Relaxed structures from a DFT study of CH3 on N's site in free-standing monolayer h-BN

They can include metastable forms and reference structures, such as a clean host or a free molecule. Learned potentials proposed many of the starting structures, and made any amorphous part.

A slab (B81CH3N80, charge +2), relaxed in r2SCAN+rVV10:
165
Lattice="22.4948 0 0 -11.2474 19.4811 0 0 0 16" pbc="T T F"
H 20.187 1.549 6.406
N 20.029 1.461 7.421
B 14.99 0.002 7.536
N 14.994 1.447 7.544
N 17.494 1.449 7.546
B 16.218 2.178 7.549
N 13.743 3.611 7.547
B 14.978 4.341 7.545
N 12.494 5.774 7.544
N 14.991 5.776 7.542
B 11.244 6.496 7.549
B 13.737 6.5 7.538
N 11.246 7.936 7.537
N 13.744 7.938 7.534
B 9.998 8.656 7.539
B 12.493 8.658 7.533
B 14.989 8.663 7.544
N 7.499 10.098 7.542
N 9.998 10.098 7.528
N 12.497 10.099 7.534
B 6.252 10.819 7.546
B 8.75 10.815 7.528
B 11.247 10.815 7.532
B 13.745 10.819 7.549
N 6.25 12.262 7.529
N 8.75 12.26 7.522
N 11.249 12.26 7.542
B 5.001 12.982 7.535
B 7.5 12.975 7.522
B 10 12.972 7.538
N 5.002 14.428 7.526
N 7.501 14.424 7.524
B 3.751 15.148 7.535
B 6.249 15.138 7.525
B 8.75 15.126 7.549
N 3.756 16.597 7.532
N 6.254 16.592 7.534
B 2.499 17.316 7.547
B 4.998 17.309 7.528
N 2.504 18.763 7.547
N 5.008 18.764 7.526
B 6.237 19.476 7.537
B 9.999 0.001 7.627
B 12.495 0.002 7.568
N 9.998 1.444 7.621
N 12.496 1.445 7.566
B 11.244 2.168 7.586
B 13.735 2.171 7.551
B 18.67 2.212 7.552
N 8.748 3.608 7.632
N 11.246 3.609 7.575
N 16.24 3.614 7.552
N 18.737 3.621 7.598
B 9.998 4.332 7.592
B 12.489 4.334 7.553
B 17.465 4.355 7.574
N 7.5 5.772 7.623
N 9.997 5.772 7.572
N 17.489 5.781 7.574
B 6.258 6.498 7.636
B 8.751 6.495 7.583
B 16.23 6.507 7.553
B 18.73 6.514 7.6
N -3.752 7.941 7.593
N 6.251 7.936 7.6
N 8.748 7.935 7.559
N 16.243 7.941 7.553
B -2.504 8.669 7.617
B 5.007 8.662 7.607
B 7.502 8.657 7.565
B 17.488 8.667 7.571
N -5 10.103 7.577
N -2.499 10.102 7.606
N 0.002 10.101 7.628
N 2.502 10.101 7.611
N 5.001 10.1 7.574
N 14.996 10.102 7.552
B -6.251 10.824 7.572
B -3.751 10.827 7.594
B -1.249 10.828 7.613
B 1.253 10.827 7.609
B 3.754 10.823 7.579
N -6.248 12.265 7.594
N -3.748 12.266 7.606
N -1.248 12.266 7.605
N 1.252 12.266 7.587
N 3.752 12.265 7.555
N 13.748 12.262 7.571
B -4.998 12.986 7.615
B -2.498 12.989 7.612
B 0.002 12.989 7.594
B 2.502 12.987 7.564
B 12.499 12.974 7.573
B 14.998 12.98 7.602
N -7.496 14.426 7.649
N -4.998 14.43 7.649
N -2.498 14.431 7.626
N 0.003 14.432 7.59
N 2.503 14.431 7.553
N 10.001 14.421 7.56
N 12.501 14.422 7.617
B 11.252 15.125 7.619
B -1.247 15.153 7.613
B 1.252 15.152 7.569
N -1.248 16.597 7.621
N 1.254 16.597 7.567
N 8.752 16.584 7.576
B 0.001 17.317 7.594
B 7.497 17.287 7.563
N 0.002 18.762 7.595
N 7.51 18.757 7.567
B 8.752 19.404 7.628
B 7.505 0 7.713
N 7.5 1.444 7.705
B 6.265 2.169 7.746
B 8.753 2.167 7.652
N 6.251 3.608 7.715
B 5.018 4.339 7.743
B 7.507 4.333 7.655
B -2.524 4.368 7.672
N -2.504 5.781 7.65
N 5.002 5.773 7.691
B -1.254 6.515 7.706
B 3.765 6.507 7.7
N -1.25 7.938 7.661
N 1.252 7.938 7.691
N 3.753 7.938 7.651
B 0.003 8.669 7.663
B 2.507 8.666 7.651
B -6.245 15.144 7.679
B 13.752 15.133 7.669
B -3.746 15.15 7.654
N -6.249 16.593 7.741
N -3.749 16.596 7.684
N 11.252 16.579 7.696
B -4.993 17.312 7.734
B -2.496 17.316 7.659
B 10.002 17.267 7.668
N -2.499 18.761 7.667
N 5.005 1.442 7.825
N -1.262 3.629 7.849
N 3.754 3.609 7.834
N 0 5.778 7.804
N 2.504 5.779 7.766
B 1.261 6.514 7.759
N -8.745 16.585 7.753
B -7.49 17.3 7.8
B 12.506 17.277 7.794
N 10.003 18.737 7.768
N -5 18.76 7.765
B -6.235 19.476 7.835
B 3.791 2.175 7.893
B 0 4.373 7.919
B 2.534 4.362 7.852
N -7.5 18.755 7.896
B -1.288 2.25 7.995
N 1.252 3.629 8.006
N -9.996 18.735 7.978
B -8.73 19.448 8.008
N 2.514 1.436 8.064
B 11.252 19.377 8.076
B 1.415 2.262 8.184
C -0.193 1.372 8.676
H 0.552 1.88 9.361
H 21.782 1.028 9.594

A slab (B81CH3N80), relaxed in r2SCAN+rVV10:
165
Lattice="22.4948 0 0 -11.2474 19.4811 0 0 0 16" pbc="T T F"
H 0.405 1.678 6.254
B 1.315 2.203 6.83
N 2.503 1.444 7.125
N 1.252 3.611 7.129
B 3.754 2.166 7.215
N 3.753 3.61 7.198
B 2.503 4.333 7.218
B 4.991 0.003 7.334
B 7.495 0.001 7.348
N 4.999 1.446 7.299
N 7.498 1.444 7.332
B 6.25 2.166 7.305
B 8.749 2.165 7.346
N 6.251 3.609 7.286
N 8.75 3.608 7.339
B 5.002 4.331 7.256
B 7.501 4.33 7.313
N 2.502 5.771 7.304
N 5.002 5.773 7.287
N 7.501 5.774 7.319
B 1.249 6.485 7.341
B 3.751 6.494 7.308
B 6.251 6.495 7.314
B 8.751 6.495 7.348
N 3.75 7.936 7.336
N 6.25 7.938 7.338
B 5 8.658 7.347
B 2.481 0.017 7.388
B 9.996 0 7.38
B 12.496 -0.001 7.43
N 9.998 1.443 7.371
N 12.497 1.442 7.427
B 11.248 2.164 7.395
N 11.249 3.608 7.39
B 0.005 4.304 7.394
B 10 4.33 7.363
B 12.5 4.329 7.418
N 0.003 5.754 7.392
N 10 5.773 7.365
N 12.5 5.772 7.414
B -1.244 6.481 7.442
B 11.25 6.494 7.391
B 13.75 6.493 7.435
N -3.745 7.929 7.448
N -1.247 7.926 7.423
N 1.249 7.93 7.358
N 8.75 7.938 7.363
N 11.25 7.938 7.398
N 13.749 7.937 7.43
N 16.249 7.934 7.45
B -4.995 8.654 7.444
B -2.497 8.651 7.431
B 0 8.652 7.39
B 2.499 8.654 7.353
B 7.5 8.66 7.361
B 10 8.66 7.389
B 12.5 8.659 7.417
B 14.999 8.658 7.438
N -4.998 10.099 7.432
N -2.499 10.096 7.418
N -0.001 10.096 7.392
N 2.499 10.098 7.371
N 4.999 10.101 7.371
N 7.499 10.103 7.387
N 9.999 10.103 7.409
N 12.499 10.103 7.426
N 14.998 10.102 7.434
B -6.248 10.823 7.431
B -3.749 10.82 7.422
B -1.25 10.819 7.405
B 1.249 10.819 7.385
B 3.748 10.821 7.381
B 6.249 10.823 7.392
B 8.749 10.825 7.412
B 11.249 10.825 7.429
B 13.748 10.825 7.434
N -6.25 12.268 7.428
N -3.751 12.265 7.414
N -1.251 12.263 7.402
N 1.248 12.263 7.396
N 3.748 12.264 7.403
N 6.248 12.266 7.422
N 8.749 12.268 7.443
N 13.746 12.269 7.442
B -7.5 12.992 7.437
B -5.001 12.989 7.418
B -2.501 12.986 7.405
B -0.002 12.985 7.4
B 2.498 12.986 7.407
B 4.998 12.987 7.427
N -7.503 14.438 7.439
N -5.003 14.433 7.412
N -2.502 14.43 7.4
N -0.002 14.429 7.404
N 2.498 14.429 7.425
B -6.253 15.158 7.422
B -3.753 15.153 7.399
B -1.252 15.151 7.399
B 1.248 15.151 7.418
N -6.256 16.602 7.413
N -3.754 16.597 7.386
N -1.253 16.595 7.394
N 1.248 16.594 7.425
B -7.507 17.327 7.432
B -5.004 17.32 7.383
B -2.503 17.317 7.381
B -0.002 17.316 7.407
N -7.512 18.771 7.383
N -5.005 18.762 7.35
N -2.503 18.76 7.368
N -0.002 18.759 7.404
B 14.996 -0.001 7.502
N 14.996 1.442 7.5
B 13.747 2.164 7.458
B 16.246 2.163 7.541
N 13.749 3.607 7.451
N 16.249 3.606 7.525
B 15 4.327 7.478
B 17.502 4.325 7.547
N -2.492 5.756 7.485
N 15 5.771 7.463
N 17.5 5.767 7.498
B -3.742 6.484 7.477
B 16.25 6.491 7.47
N 11.248 12.269 7.454
B 7.498 12.988 7.452
B 9.998 12.991 7.469
B 12.497 12.992 7.46
N 4.998 14.43 7.458
N 7.497 14.43 7.493
N 9.998 14.434 7.514
N 12.495 14.436 7.487
B -8.753 15.163 7.466
B 3.747 15.151 7.454
B 6.247 15.152 7.498
B 8.746 15.152 7.533
B 11.247 15.159 7.536
N -8.758 16.609 7.474
N 3.747 16.594 7.478
N 6.247 16.595 7.545
B 2.498 17.315 7.455
B 4.997 17.315 7.526
N 2.498 18.759 7.461
N 4.998 18.758 7.548
B 17.494 -0.002 7.617
N 17.493 1.441 7.606
N 18.751 3.604 7.622
B -2.485 4.313 7.586
N 8.744 16.593 7.599
N 11.247 16.601 7.612
B -10.005 17.336 7.576
B 7.496 17.316 7.614
B 18.741 2.161 7.68
N -1.227 3.584 7.673
B 9.992 17.314 7.673
N -10.007 18.79 7.666
N 7.497 18.759 7.688
B 8.743 19.478 7.826
N 19.979 1.447 7.855
N 9.994 18.743 7.851
B 21.213 2.182 8.059
B 11.247 19.444 8.055
C -0.145 1.357 8.782
H 0.773 1.887 9.025
H -0.608 1.088 9.746

A slab (B81CH3N80, charge +1, net moment 1 μB), relaxed in r2SCAN+rVV10:
165
Lattice="22.4948 0 0 -11.2474 19.4811 0 0 0 16" pbc="T T F"
H 20.453 1.655 6.48
N 20.032 1.459 7.392
B 14.993 4.334 7.443
N 12.498 5.773 7.435
N 14.997 5.774 7.426
B 11.247 6.494 7.441
B 13.745 6.495 7.421
B 16.242 6.5 7.431
N 11.248 7.935 7.424
N 13.748 7.937 7.408
N 16.247 7.939 7.416
B -4.999 8.663 7.428
B 9.998 8.656 7.433
B 12.496 8.658 7.41
B 14.996 8.661 7.407
N -4.997 10.103 7.422
N 9.999 10.098 7.421
N 12.499 10.1 7.404
N 14.998 10.102 7.404
B -6.249 10.825 7.415
B -3.748 10.826 7.439
B 8.749 10.819 7.43
B 11.249 10.82 7.412
B 13.748 10.822 7.406
N -6.246 12.266 7.426
N -3.747 12.267 7.443
N 6.249 12.262 7.447
N 8.749 12.261 7.426
N 11.249 12.262 7.417
N 13.749 12.264 7.417
B -7.496 12.987 7.434
B -4.997 12.989 7.444
B 7.5 12.981 7.438
B 10 12.98 7.428
B 12.499 12.982 7.428
N 7.499 14.425 7.446
N 10 14.423 7.448
B 9.999 0.001 7.507
B 12.499 0.002 7.481
B 14.999 0.002 7.475
N 9.999 1.444 7.507
N 12.5 1.445 7.477
N 15 1.446 7.475
N 17.502 1.449 7.485
B 8.749 2.165 7.532
B 11.248 2.166 7.486
B 13.745 2.167 7.468
B 16.238 2.172 7.477
B 18.715 2.19 7.47
N 8.749 3.608 7.522
N 11.248 3.608 7.474
N 13.748 3.609 7.452
N 16.248 3.611 7.456
N 18.748 3.615 7.508
B 7.5 4.33 7.548
B 9.998 4.329 7.487
B 12.495 4.331 7.452
B 17.489 4.339 7.472
N -2.5 5.78 7.548
N 7.499 5.772 7.524
N 9.998 5.772 7.469
N 17.497 5.777 7.458
B -3.751 6.504 7.479
B 6.252 6.493 7.541
B 8.748 6.493 7.483
N -3.748 7.94 7.454
N -1.247 7.937 7.534
N 6.249 7.935 7.507
N 8.748 7.935 7.46
B -2.499 8.663 7.479
B 0.005 8.663 7.535
B 2.502 8.659 7.542
B 5 8.659 7.513
B 7.5 8.657 7.471
N -2.497 10.102 7.459
N 0.002 10.102 7.497
N 2.501 10.101 7.503
N 5 10.1 7.483
N 7.499 10.098 7.45
B -1.247 10.825 7.473
B 1.252 10.825 7.491
B 3.752 10.823 7.484
B 6.25 10.819 7.459
N -1.247 12.267 7.463
N 1.252 12.267 7.474
N 3.751 12.265 7.467
B -2.498 12.99 7.457
B 0.003 12.99 7.468
B 2.502 12.988 7.468
B 5 12.985 7.456
N -7.496 14.429 7.467
N -4.997 14.432 7.469
N -2.497 14.432 7.469
N 0.003 14.432 7.469
N 2.503 14.432 7.464
N 5.001 14.429 7.456
N 12.5 14.425 7.461
B -8.745 15.147 7.489
B 6.251 15.145 7.459
B 8.75 15.138 7.457
B 11.251 15.14 7.48
B -6.248 15.153 7.49
B -3.747 15.154 7.483
B -1.247 15.153 7.475
B 1.252 15.153 7.469
B 3.753 15.151 7.463
N -8.745 16.59 7.55
N -6.249 16.596 7.539
N -3.748 16.597 7.511
N -1.247 16.597 7.487
N 1.254 16.597 7.473
N 3.755 16.597 7.468
N 6.253 16.592 7.475
N 8.75 16.584 7.487
N 11.25 16.583 7.545
B -4.998 17.317 7.546
B -2.499 17.318 7.508
B 0.003 17.318 7.483
B 2.503 17.317 7.472
B 5.003 17.314 7.473
B 7.502 17.3 7.497
N -2.498 18.761 7.524
N 0.003 18.761 7.489
N 2.506 18.762 7.475
N 5.009 18.763 7.476
N 7.508 18.757 7.512
B 8.761 19.432 7.544
B 6.251 19.479 7.486
B 4.998 0 7.644
B 7.499 0.001 7.559
N 7.5 1.444 7.567
B 6.252 2.165 7.61
N 6.25 3.608 7.6
B -2.5 4.35 7.635
B 5.002 4.33 7.637
N 5 5.773 7.595
B -1.245 6.501 7.597
B 1.251 6.498 7.644
B 3.754 6.498 7.603
N 1.251 7.937 7.57
N 3.75 7.937 7.552
B -7.498 17.316 7.588
B 10.002 17.29 7.55
B 12.502 17.304 7.605
N 9.999 18.738 7.643
N -5 18.761 7.583
N 5.001 1.444 7.665
B 3.757 2.167 7.744
N 3.752 3.611 7.718
B 2.507 4.335 7.749
N 0 5.774 7.693
N 2.5 5.775 7.664
N -7.502 18.761 7.673
N -9.999 18.74 7.761
B -8.749 19.478 7.781
N 2.508 1.449 7.853
N -1.272 3.636 7.905
N 1.254 3.619 7.89
B -0.003 4.34 7.852
B 11.244 19.435 7.919
B 1.274 2.178 8.041
B 21.117 2.212 8.399
C -0.006 1.406 8.46
H 0.236 1.193 9.52
H 20.543 2.213 9.494

A slab (B81CH3N80, charge +1, net moment 1 μB), relaxed in r2SCAN+rVV10:
165
Lattice="22.4948 0 0 -11.2474 19.4811 0 0 0 16" pbc="T T F"
H 0.417 1.683 6.258
B 1.32 2.205 6.845
N 2.506 1.446 7.153
N 1.256 3.612 7.154
N 3.755 3.611 7.244
N 5.001 1.447 7.341
B 3.757 2.168 7.254
N 6.252 3.61 7.341
B 2.507 4.333 7.254
B 5.003 4.331 7.308
N 2.503 5.772 7.342
N 5.003 5.774 7.341
B 2.483 0.017 7.406
B 4.991 0.003 7.369
B 7.495 0.003 7.391
B 9.997 0 7.413
B 12.495 -0.001 7.44
N 7.499 1.445 7.382
N 9.998 1.443 7.409
N 12.498 1.443 7.438
B 6.252 2.167 7.355
B 8.748 2.165 7.393
B 11.248 2.166 7.422
N 8.751 3.609 7.39
N 11.25 3.608 7.42
B 0.006 4.306 7.407
B 7.502 4.332 7.369
B 10.001 4.33 7.405
B 12.499 4.329 7.433
N 0.004 5.754 7.408
N 7.502 5.774 7.376
N 10.001 5.773 7.407
N 12.5 5.773 7.431
B 1.249 6.485 7.369
B 3.753 6.495 7.355
B 6.253 6.495 7.369
B 8.75 6.495 7.396
B 11.251 6.496 7.42
B 13.751 6.493 7.441
N -3.745 7.929 7.448
N -1.247 7.927 7.436
N 1.25 7.93 7.389
N 3.751 7.936 7.382
N 6.251 7.938 7.389
N 8.751 7.939 7.406
N 11.25 7.938 7.423
N 13.75 7.937 7.437
N 16.25 7.935 7.446
B -4.994 8.654 7.444
B -2.497 8.651 7.439
B 0.001 8.653 7.414
B 2.5 8.654 7.391
B 5 8.658 7.393
B 7.501 8.661 7.405
B 10.001 8.66 7.42
B 12.499 8.659 7.432
B 15 8.659 7.44
N -4.997 10.099 7.437
N -2.498 10.096 7.431
N 0 10.096 7.417
N 2.499 10.098 7.407
N 5 10.101 7.408
N 7.5 10.103 7.419
N 10 10.104 7.43
N 12.499 10.103 7.436
N 14.998 10.102 7.437
B -6.248 10.823 7.436
B -3.748 10.822 7.433
B -1.249 10.819 7.425
B 1.248 10.819 7.414
B 3.749 10.822 7.413
B 6.25 10.823 7.421
B 8.749 10.824 7.433
B 11.249 10.827 7.44
B 13.749 10.825 7.439
N -6.25 12.268 7.436
N -3.75 12.265 7.43
N -1.251 12.263 7.425
N 1.248 12.263 7.421
N 3.748 12.264 7.426
N 6.249 12.266 7.437
N 13.747 12.27 7.446
B -7.5 12.994 7.443
B -4.999 12.989 7.432
B -2.502 12.986 7.427
B -0.002 12.986 7.424
B 2.499 12.985 7.428
B 4.997 12.986 7.439
N -7.503 14.438 7.447
N -5.003 14.434 7.431
N -2.502 14.43 7.425
N -0.002 14.429 7.427
N 2.498 14.429 7.437
B -6.254 15.158 7.438
B -3.752 15.155 7.425
B -1.251 15.151 7.424
B 1.247 15.15 7.434
N -6.256 16.603 7.435
N -3.753 16.597 7.417
N -1.252 16.595 7.422
N 1.248 16.594 7.438
B -7.506 17.329 7.45
B -5.003 17.319 7.413
B -2.503 17.317 7.414
B -0.002 17.317 7.428
N -7.512 18.771 7.407
N -5.005 18.763 7.388
N -2.502 18.761 7.407
N -0.001 18.759 7.426
B 14.996 0 7.487
N 14.996 1.442 7.484
B 13.748 2.163 7.457
B 16.245 2.162 7.517
N 13.749 3.607 7.452
N 16.25 3.606 7.505
B 15 4.329 7.47
B 17.503 4.325 7.528
N -2.491 5.756 7.481
N 15 5.771 7.457
N 17.501 5.768 7.486
B -3.742 6.485 7.471
B -1.243 6.481 7.45
B 16.25 6.491 7.462
N 8.749 12.268 7.451
N 11.248 12.269 7.456
B 7.498 12.989 7.456
B 10 12.99 7.468
B 12.496 12.992 7.461
N 4.998 14.43 7.457
N 7.497 14.431 7.483
N 9.998 14.434 7.504
N 12.496 14.437 7.484
B -8.752 15.162 7.47
B 3.748 15.152 7.454
B 6.248 15.151 7.486
B 8.745 15.152 7.516
B 11.247 15.159 7.526
N -8.757 16.61 7.48
N 3.748 16.594 7.469
N 6.247 16.595 7.521
B 2.499 17.315 7.455
B 4.996 17.315 7.505
N 2.499 18.759 7.458
N 4.998 18.758 7.522
N 17.493 1.441 7.574
N 18.751 3.603 7.599
B -2.487 4.312 7.574
N 8.745 16.594 7.573
N 11.247 16.601 7.597
B -10.006 17.336 7.573
B 7.496 17.317 7.584
B 6.248 19.479 7.584
B 18.741 2.162 7.651
N -1.229 3.583 7.668
B 9.993 17.313 7.65
N -10.008 18.79 7.667
N 7.498 18.759 7.651
N 19.978 1.446 7.828
N 9.992 18.743 7.827
B 8.741 19.477 7.795
B 21.212 2.179 8.052
B 11.244 19.444 8.051
C -0.155 1.353 8.782
H 0.759 1.881 9.038
H -0.626 1.081 9.742

A slab (B81CH3N80, charge +2), relaxed in HSE06:
165
Lattice="22.4557 0 0 -11.2278 19.4472 0 0 0 16" pbc="T T F"
H 20.14 1.538 6.418
N 19.99 1.458 7.434
B 14.962 0.002 7.548
B 13.71 2.167 7.548
N 13.718 3.604 7.539
B 12.466 4.327 7.536
B 14.951 4.333 7.541
N 9.978 5.762 7.541
N 12.471 5.763 7.524
N 14.964 5.766 7.532
B 8.734 6.484 7.547
B 11.223 6.484 7.524
B 13.712 6.488 7.522
B 16.201 6.496 7.543
N 8.732 7.921 7.528
N 11.226 7.922 7.513
N 13.719 7.924 7.516
N 16.213 7.927 7.536
B 7.488 8.642 7.533
B 9.979 8.641 7.515
B 12.47 8.643 7.513
B 14.962 8.647 7.525
N 4.991 10.082 7.545
N 7.485 10.081 7.519
N 9.98 10.08 7.509
N 12.474 10.081 7.516
N 14.969 10.084 7.532
B 6.24 10.8 7.526
B 8.733 10.797 7.512
B 11.227 10.796 7.516
B 13.72 10.8 7.531
B 16.214 10.804 7.549
N 3.744 12.243 7.54
N 6.239 12.241 7.52
N 8.733 12.239 7.515
N 11.228 12.239 7.531
B 9.981 12.949 7.533
B 2.497 12.964 7.549
B 4.991 12.959 7.528
B 7.486 12.952 7.52
N 2.498 14.406 7.545
N 4.993 14.403 7.53
N 7.487 14.399 7.533
B 3.743 15.121 7.538
B 6.238 15.111 7.538
N 3.748 16.568 7.541
B 2.494 17.286 7.549
B 4.988 17.279 7.547
N 2.499 18.73 7.55
N 4.999 18.731 7.547
B 9.981 0.001 7.601
B 12.472 0.002 7.561
N 9.98 1.441 7.592
N 12.474 1.442 7.555
N 14.967 1.444 7.552
N 17.462 1.446 7.565
B 8.737 2.163 7.613
B 11.224 2.164 7.565
B 16.189 2.174 7.561
B 18.636 2.207 7.567
N 8.732 3.601 7.592
N 11.225 3.602 7.551
N 16.21 3.607 7.557
N 18.702 3.614 7.604
B 7.492 4.325 7.608
B 9.979 4.324 7.56
B 17.433 4.347 7.576
N -2.502 5.771 7.636
N 4.992 5.762 7.638
N 7.485 5.761 7.579
N 17.457 5.771 7.567
B 3.757 6.494 7.649
B 6.246 6.486 7.589
B 18.696 6.502 7.586
N -3.747 7.927 7.573
N -1.249 7.924 7.63
N 1.249 7.924 7.649
N 3.745 7.924 7.605
N 6.239 7.921 7.56
B 4.997 8.646 7.568
B -2.5 8.653 7.591
B 0.002 8.653 7.627
B 2.502 8.65 7.609
B 17.456 8.652 7.551
N -4.992 10.085 7.553
N -2.496 10.084 7.578
N 0.001 10.083 7.595
N 2.497 10.083 7.577
B -3.745 10.807 7.568
B -1.248 10.808 7.583
B 1.25 10.807 7.579
B 3.746 10.804 7.553
N -6.238 12.243 7.57
N -3.742 12.245 7.578
N -1.246 12.244 7.577
N 1.249 12.244 7.564
N 13.723 12.24 7.553
B -4.99 12.963 7.588
B -2.494 12.966 7.584
B 0.002 12.966 7.571
B 12.477 12.951 7.56
B 14.971 12.957 7.58
N -7.484 14.4 7.625
N -4.99 14.404 7.62
N -2.494 14.406 7.598
N 0.002 14.406 7.571
N 9.982 14.396 7.564
N 12.478 14.396 7.607
B -6.235 15.117 7.65
B -3.74 15.123 7.624
B -1.246 15.126 7.59
B 1.249 15.125 7.558
B 8.733 15.1 7.561
B 11.232 15.098 7.618
N -1.246 16.567 7.598
N 1.251 16.568 7.559
N 6.242 16.563 7.555
N 8.736 16.555 7.596
B -2.492 17.286 7.629
B 0.001 17.287 7.579
B 7.483 17.257 7.587
N -2.495 18.728 7.634
N 0.001 18.728 7.579
N 7.496 18.724 7.593
B 6.225 19.441 7.561
B 8.735 19.371 7.648
B 7.491 0 7.673
N 7.486 1.441 7.66
B 6.253 2.164 7.696
N 6.239 3.601 7.662
B 5.008 4.33 7.688
B 19.934 4.361 7.666
N 2.499 5.768 7.716
B -1.253 6.503 7.679
B 1.258 6.501 7.715
B 13.728 15.106 7.651
N -8.73 16.555 7.734
N -6.238 16.564 7.708
N -3.743 16.566 7.651
N 11.232 16.55 7.698
B 9.984 17.237 7.681
B -4.985 17.281 7.698
N -4.991 18.727 7.723
N 4.995 1.439 7.775
B 3.783 2.17 7.844
N -1.261 3.624 7.837
N 3.746 3.602 7.78
B 2.528 4.352 7.804
N 0 5.768 7.77
B 12.485 17.246 7.783
B -7.477 17.269 7.77
N 9.986 18.706 7.781
B -6.224 19.442 7.791
B 0.001 4.365 7.89
N -7.486 18.723 7.859
N 2.511 1.434 8.024
B -1.286 2.249 7.988
N 1.251 3.621 7.967
N -9.976 18.701 7.961
B -8.713 19.415 7.976
B 1.409 2.254 8.15
B 11.237 19.343 8.068
C -0.175 1.379 8.655
H 0.566 1.891 9.34
H 21.78 1.034 9.582

A slab (B81CH3N80, charge +1, net moment 1 μB), relaxed in HSE06:
165
Lattice="22.4557 0 0 -11.2278 19.4472 0 0 0 16" pbc="T T F"
H 20.328 1.591 6.486
N 19.99 1.455 7.443
N 12.473 5.762 7.45
B 13.715 6.486 7.444
N 11.226 7.921 7.445
N 13.721 7.923 7.438
N 16.215 7.925 7.447
B 12.471 8.643 7.439
B 14.965 8.646 7.441
N 9.979 10.08 7.449
N 12.474 10.081 7.44
N 14.969 10.083 7.442
B 11.226 10.799 7.448
B 13.721 10.802 7.445
B 7.484 0 7.541
B 9.978 0 7.5
B 12.472 0.001 7.49
B 14.966 0 7.502
N 7.485 1.441 7.541
N 9.979 1.441 7.496
N 12.474 1.441 7.483
N 14.968 1.443 7.496
N 17.464 1.445 7.519
B 8.732 2.161 7.511
B 11.224 2.162 7.483
B 13.714 2.164 7.482
B 16.199 2.169 7.501
B 18.663 2.187 7.506
N 8.731 3.601 7.502
N 11.226 3.601 7.472
N 13.72 3.603 7.467
N 16.214 3.605 7.478
N 18.708 3.608 7.52
B 7.486 4.323 7.523
B 9.977 4.322 7.479
B 12.468 4.324 7.462
B 14.958 4.328 7.464
B 17.446 4.336 7.489
N 7.485 5.762 7.506
N 9.978 5.761 7.467
N 14.967 5.764 7.45
N 17.461 5.767 7.475
B 6.241 6.484 7.523
B 8.732 6.482 7.477
B 11.224 6.483 7.452
B 16.207 6.49 7.455
B 18.702 6.495 7.497
N -3.745 7.925 7.482
N 3.744 7.925 7.545
N 6.237 7.922 7.5
N 8.731 7.921 7.465
B -2.498 8.648 7.505
B 2.499 8.648 7.545
B 4.993 8.644 7.51
B 7.486 8.641 7.476
B 9.978 8.641 7.451
B 17.46 8.649 7.459
N -4.992 10.084 7.457
N -2.496 10.082 7.488
N 0 10.083 7.518
N 2.495 10.084 7.514
N 4.99 10.083 7.491
N 7.484 10.081 7.467
B -3.745 10.806 7.47
B -1.248 10.806 7.498
B 1.249 10.806 7.509
B 3.744 10.804 7.497
B 6.238 10.8 7.476
B 8.732 10.798 7.458
B 16.215 10.805 7.451
N -6.238 12.244 7.461
N -3.743 12.244 7.472
N -1.248 12.244 7.487
N 1.247 12.244 7.494
N 3.742 12.243 7.488
N 6.236 12.241 7.476
N 8.731 12.239 7.464
N 11.227 12.239 7.459
N 13.723 12.241 7.457
B -4.991 12.965 7.473
B -2.496 12.966 7.482
B 0 12.966 7.49
B 2.495 12.964 7.49
B 4.989 12.96 7.484
B 7.484 12.955 7.476
B 9.98 12.954 7.471
B 12.475 12.957 7.469
B 14.97 12.962 7.469
N -7.485 14.402 7.495
N -4.991 14.406 7.49
N -2.496 14.406 7.487
N 0 14.406 7.488
N 2.496 14.405 7.489
N 4.99 14.402 7.491
N 7.483 14.397 7.492
N 9.979 14.396 7.496
N 12.476 14.398 7.499
B -6.238 15.125 7.509
B -3.744 15.126 7.497
B -1.248 15.126 7.49
B 1.247 15.125 7.489
B 3.742 15.122 7.494
B 6.236 15.114 7.502
B 8.731 15.106 7.508
B 11.229 15.108 7.523
B 13.724 15.117 7.519
N -6.24 16.567 7.547
N -3.744 16.567 7.514
N -1.248 16.567 7.495
N 1.249 16.567 7.491
N 3.745 16.567 7.5
N 6.238 16.561 7.523
N 8.73 16.552 7.544
B -4.991 17.286 7.544
B -2.496 17.287 7.508
B -0.001 17.287 7.492
B 2.494 17.285 7.495
B 4.989 17.28 7.514
N -2.497 18.727 7.514
N 0 18.728 7.492
N 2.498 18.728 7.495
N 4.996 18.729 7.514
B 6.232 19.44 7.531
B 4.991 0 7.628
N 4.992 1.442 7.638
B 6.242 2.162 7.58
N 6.238 3.602 7.568
B -2.514 4.35 7.616
B 4.997 4.325 7.606
N -2.499 5.767 7.557
N 4.991 5.764 7.57
B -1.244 6.494 7.611
B 1.257 6.494 7.647
B 3.751 6.489 7.587
N -1.248 7.921 7.554
N 1.249 7.925 7.579
B 0.004 8.649 7.553
N -8.732 16.559 7.573
N 11.228 16.551 7.586
B 9.98 17.25 7.602
B -7.485 17.284 7.596
B 7.483 17.263 7.552
B 12.48 17.267 7.632
N -4.994 18.728 7.569
N 7.49 18.721 7.569
B 8.738 19.385 7.61
B 3.757 2.165 7.721
N 3.747 3.606 7.69
B 2.512 4.335 7.728
N 0.002 5.768 7.708
N 2.498 5.768 7.651
N -7.491 18.728 7.669
N 9.977 18.699 7.697
N 2.508 1.447 7.848
B 0.021 4.348 7.848
N -9.982 18.705 7.774
B -8.73 19.444 7.781
N -1.263 3.625 7.859
N 1.257 3.617 7.873
B 11.227 19.385 7.934
B 1.292 2.183 8.028
B 21.121 2.219 8.28
C 0.011 1.403 8.446
H 0.233 1.223 9.514
H 20.69 2.331 9.472
